Relaxed crystal structures

Ga3BN4 (Pmn21), relaxed in r2SCAN:
{"group": "Pmn2_1", "cell": {"a": 6.043, "b": 5.232, "c": 4.934}, "sites": [["Ga", "2a", 0, 0.1505, 0], ["Ga", "4b", 0.2482, 0.327, 0.5004], ["B", "2a", 0, 0.8276, 0.5029], ["N", "2a", 0, 0.8211, 0.8252], ["N", "2a", 0, 0.1155, 0.3941], ["N", "4b", 0.2184, 0.6831, 0.3935]]}
